Relaxed point defects in Bi3SbTe6 (R-3m)

Each is one defect in a periodic cell, named by the atoms that it adds and removes. Nearby atoms may have rearranged, and its site needn't be the most stable one. Unless it was free, the lattice is the bulk crystal's, which may come from another functional.

One interstitial Se atom (Bi18Sb6SeTe36, charge -2), loosely relaxed in r2SCAN+rVV10:
61
Lattice="-4.3684 -2.5221 -10.4422 8.7367 5.0441 -10.4422 0 -15.1324 0" pbc="T T T"
Sb 4.334 -7.533 -18.966
Bi 4.378 0.013 -18.898
Te 4.361 -9.979 -17.255
Te 2.256 -6.27 -17.266
Te 2.457 -13.66 -17.057
Te 4.314 -2.488 -17.115
Te 2.286 -8.805 -14.265
Te 6.482 -8.761 -14.29
Te 6.61 -1.22 -14.297
Te 4.458 2.573 -14.316
Te -0.042 -12.675 -14.242
Te 4.348 -5.105 -14.239
Te 2.135 -1.311 -14.222
Te 0.031 -5.324 -14.042
Bi 2.236 -11.376 -12.573
Bi 4.403 0.041 -12.584
Bi 6.631 3.786 -12.552
Sb 0.008 -15.101 -12.502
Bi -2.246 -11.309 -12.537
Sb 4.394 -7.683 -12.469
Bi 2.227 -3.855 -12.461
Bi -2.15 -3.829 -12.508
Bi 6.522 -3.756 -12.54
Bi 0.009 -7.775 -12.43
Te 1.983 -13.951 -10.759
Te 6.837 1.209 -10.814
Te 4.406 -10.146 -10.56
Te -2.196 -13.887 -10.513
Te -2.186 -6.387 -10.498
Te 2.21 -6.371 -10.467
Te 6.561 -6.28 -10.525
Te 4.349 -2.467 -10.468
Te 8.677 -2.463 -10.488
Te -0.022 -10.245 -10.381
Te 0.039 -2.523 -10.446
Se 4.477 1.513 -8.79
Bi -2.171 -16.382 -8.491
Bi -2.254 -8.837 -8.462
Bi 6.537 -8.8 -8.511
Sb 0.007 -5.064 -8.526
Bi 4.393 -5.063 -8.48
Bi -0.064 -12.663 -8.382
Bi 2.178 -8.863 -8.44
Bi 2.257 -1.153 -8.363
Bi 6.307 -1.012 -8.34
Te 0.012 -7.517 -6.77
Te -2.095 -3.841 -6.783
Te 2.109 -3.829 -6.825
Te -2.287 -11.406 -6.727
Te 4.4 -7.579 -6.708
Te 1.93 -11.253 -6.553
Te -0.044 -0.065 -6.637
Sb 4.392 2.213 -6.364
Te 4.263 -0.775 -6.086
Te 2.322 -6.387 -3.932
Te 0.085 -2.616 -3.874
Te 2.06 1.142 -3.88
Te -0.072 -10.029 -3.849
Bi -0.007 -12.588 -2.161
Sb 0.049 -5.026 -2.155
Te 0.033 0.012 -0.062

One interstitial Se atom (Bi18Sb6SeTe36), relaxed in r2SCAN+rVV10:
61
Lattice="-4.3684 -2.5221 -10.4422 8.7367 5.0441 -10.4422 0 -15.1324 0" pbc="T T T"
Sb 4.397 -7.44 -18.887
Bi 4.562 0.099 -18.931
Se 3.294 -13.04 -17.223
Te 4.399 -9.844 -17.205
Te 2.259 -6.293 -17.11
Te 4.414 -2.423 -17.112
Te 1.587 0.253 -16.716
Te 0.066 -5.047 -14.26
Te 0.02 -12.696 -14.199
Te 2.276 -8.813 -14.219
Te 6.514 -8.784 -14.225
Te 4.372 -5.082 -14.201
Te 6.605 -1.131 -14.201
Te 4.44 2.544 -14.073
Te 2.165 -1.359 -13.942
Bi -2.139 -3.769 -12.564
Bi 6.609 -3.702 -12.557
Bi -2.129 -11.305 -12.504
Bi 0.07 -7.564 -12.52
Sb 4.43 -7.535 -12.505
Bi 2.212 -11.335 -12.447
Bi 6.618 -11.284 -12.416
Sb 0.006 -0.006 -12.435
Bi 2.212 -3.878 -12.348
Bi 4.446 0.05 -12.338
Te -4.275 -17.551 -10.511
Te 2.073 -13.919 -10.485
Te -2.229 -13.821 -10.459
Te -2.124 -6.275 -10.466
Te 6.59 -6.191 -10.533
Te -0.002 -10.077 -10.425
Te 4.396 -10.089 -10.401
Te 2.25 -6.403 -10.399
Te -0.019 -2.567 -10.428
Te 4.387 -2.553 -10.375
Te 6.592 1.324 -10.399
Sb 4.187 -12.685 -8.493
Bi 6.608 -8.603 -8.548
Bi -2.14 -16.318 -8.414
Bi -0.069 -12.596 -8.385
Bi -2.18 -8.772 -8.367
Sb 0.099 -5.065 -8.403
Bi 4.399 -5.071 -8.352
Bi 2.112 -1.31 -8.425
Bi 6.603 -1.221 -8.404
Bi 2.2 -8.84 -8.341
Te 2.148 -11.411 -6.696
Te -2.25 -11.325 -6.66
Te -1.959 -3.801 -6.746
Te 2.176 -3.82 -6.658
Te 4.308 -0.02 -6.731
Te -0.003 -15.117 -6.607
Te 4.43 -7.629 -6.602
Te 0.022 -7.496 -6.632
Te 0.032 -10.009 -3.877
Te 2.158 -6.237 -3.768
Te -0.001 -2.547 -3.775
Te 2.248 1.287 -3.821
Bi 0.052 -12.533 -2.129
Sb 0.037 -4.987 -2.04
Te 0.026 -7.48 -0.041

One interstitial Se atom (Bi18Sb6SeTe36, charge -4), loosely relaxed in r2SCAN+rVV10:
61
Lattice="-4.3684 -2.5221 -10.4422 8.7367 5.0441 -10.4422 0 -15.1324 0" pbc="T T T"
Sb 4.366 -7.724 -18.852
Bi 4.51 0.03 -18.581
Te 1.784 -13.97 -17.209
Te 4.429 -10.13 -17.204
Te 2.251 -6.384 -17.128
Te 4.189 -2.576 -16.927
Se 4.627 1.539 -16.391
Te -0.031 -5.073 -14.375
Te 4.494 -5.144 -14.36
Te 6.716 -8.967 -14.284
Te 2.276 -8.875 -14.293
Te 2.144 -1.016 -14.277
Te -0.043 -12.594 -14.201
Te 6.486 -1.175 -14.111
Te 4.3 -12.366 -13.772
Sb 4.441 -7.616 -12.696
Bi 2.25 -3.762 -12.732
Bi -0.01 -7.529 -12.562
Bi -2.187 -3.817 -12.518
Sb -0.001 -0.054 -12.464
Bi -2.189 -11.396 -12.409
Bi 6.626 -3.804 -12.44
Bi 2.011 -11.248 -12.297
Bi 4.358 0.1 -12.34
Bi 6.562 -11.224 -12.205
Te 2.499 -6.27 -10.951
Te 0.091 -2.554 -10.648
Te 1.976 -13.918 -10.496
Te -2.062 -6.375 -10.527
Te 6.605 -6.39 -10.517
Te 4.344 -2.576 -10.493
Te -2.198 -13.964 -10.413
Te 4.231 -9.957 -10.351
Te 8.7 -2.547 -10.42
Te 6.534 1.273 -10.362
Te -0.144 -9.985 -10.266
Te -4.279 -2.59 -10.286
Sb 0.542 -5.344 -8.781
Sb 4.068 -12.51 -8.419
Bi 6.427 -8.908 -8.377
Bi 4.52 -5.114 -8.444
Bi -2.013 -1.497 -8.365
Bi 2.176 -1.312 -8.423
Bi 6.523 -1.244 -8.424
Bi -0.048 -12.618 -8.343
Bi 1.744 -8.254 -8.188
Bi -2.304 -8.855 -8.132
Te -1.412 -4.228 -7.007
Te 2.254 -3.929 -6.819
Te 2.085 -11.319 -6.662
Te 4.301 0.06 -6.744
Te -2.313 -11.511 -6.621
Te 4.288 -7.53 -6.584
Te 0.042 -0.071 -6.608
Te -0.358 -7.792 -6.129
Te 2.231 1.207 -3.851
Te 0.021 -10.221 -3.757
Te 2.055 -6.316 -3.744
Te -0.129 -2.605 -3.648
Bi 0.101 -12.706 -2.039
Sb -0.024 -5.026 -1.962

One interstitial Se atom (Bi18Sb6SeTe36, charge -1, atomic moments summing to 0.6 μB), relaxed in r2SCAN+rVV10:
61
Lattice="-4.3684 -2.5221 -10.4422 8.7367 5.0441 -10.4422 0 -15.1324 0" pbc="T T T"
Sb 4.354 -7.551 -18.962
Bi 4.349 -0.016 -18.91
Te 4.36 -9.982 -17.245
Te 2.267 -6.365 -17.229
Te 4.331 -2.501 -17.097
Te 2.48 -13.596 -17.033
Te 6.476 -8.764 -14.287
Te 4.355 -5.115 -14.254
Te 6.613 -1.223 -14.301
Te 4.46 2.57 -14.29
Te -0.031 -12.681 -14.196
Te 2.277 -8.84 -14.24
Te 0.016 -5.203 -14.204
Te 2.144 -1.285 -14.216
Bi -2.19 -3.805 -12.56
Bi 6.526 -3.764 -12.559
Bi 4.425 0.036 -12.576
Bi 2.243 -11.384 -12.528
Bi -2.252 -11.318 -12.537
Bi 0.004 -7.731 -12.51
Sb 4.392 -7.676 -12.464
Bi 2.235 -3.839 -12.504
Bi 6.619 3.788 -12.545
Sb 0.052 -15.085 -12.425
Te 6.804 1.213 -10.797
Te 2.066 1.178 -10.649
Te -2.188 -13.885 -10.51
Te -0.023 -10.178 -10.453
Te 4.403 -10.143 -10.529
Te -2.207 -6.354 -10.523
Te 2.185 -6.34 -10.498
Te 6.548 -6.269 -10.525
Te 0.011 -2.548 -10.456
Te 4.341 -2.487 -10.467
Te 8.668 -2.468 -10.488
Se 4.654 1.398 -8.575
Bi -2.196 -16.393 -8.484
Bi -2.257 -8.834 -8.467
Bi 2.186 -8.824 -8.484
Bi 6.527 -8.769 -8.526
Sb -0.04 -5.096 -8.52
Bi 4.375 -5.084 -8.485
Bi -0.038 -12.676 -8.438
Bi 2.11 -1.335 -8.404
Bi 6.402 -1.154 -8.315
Te -2.259 -11.392 -6.758
Te -0.007 -7.523 -6.774
Te 2.076 -3.907 -6.785
Te -2.128 -3.848 -6.785
Te 4.383 -7.588 -6.71
Te -0.055 -0.042 -6.656
Te 1.988 -11.225 -6.629
Te 4.213 -0.731 -6.183
Sb 4.465 2.385 -6.238
Te -0.065 -10.039 -3.862
Te 2.283 -6.379 -3.937
Te 0.05 -2.598 -3.887
Te 2.091 1.206 -3.845
Bi -0.02 -12.589 -2.163
Sb 0.035 -5.016 -2.161
Te 0.028 0.011 -0.06
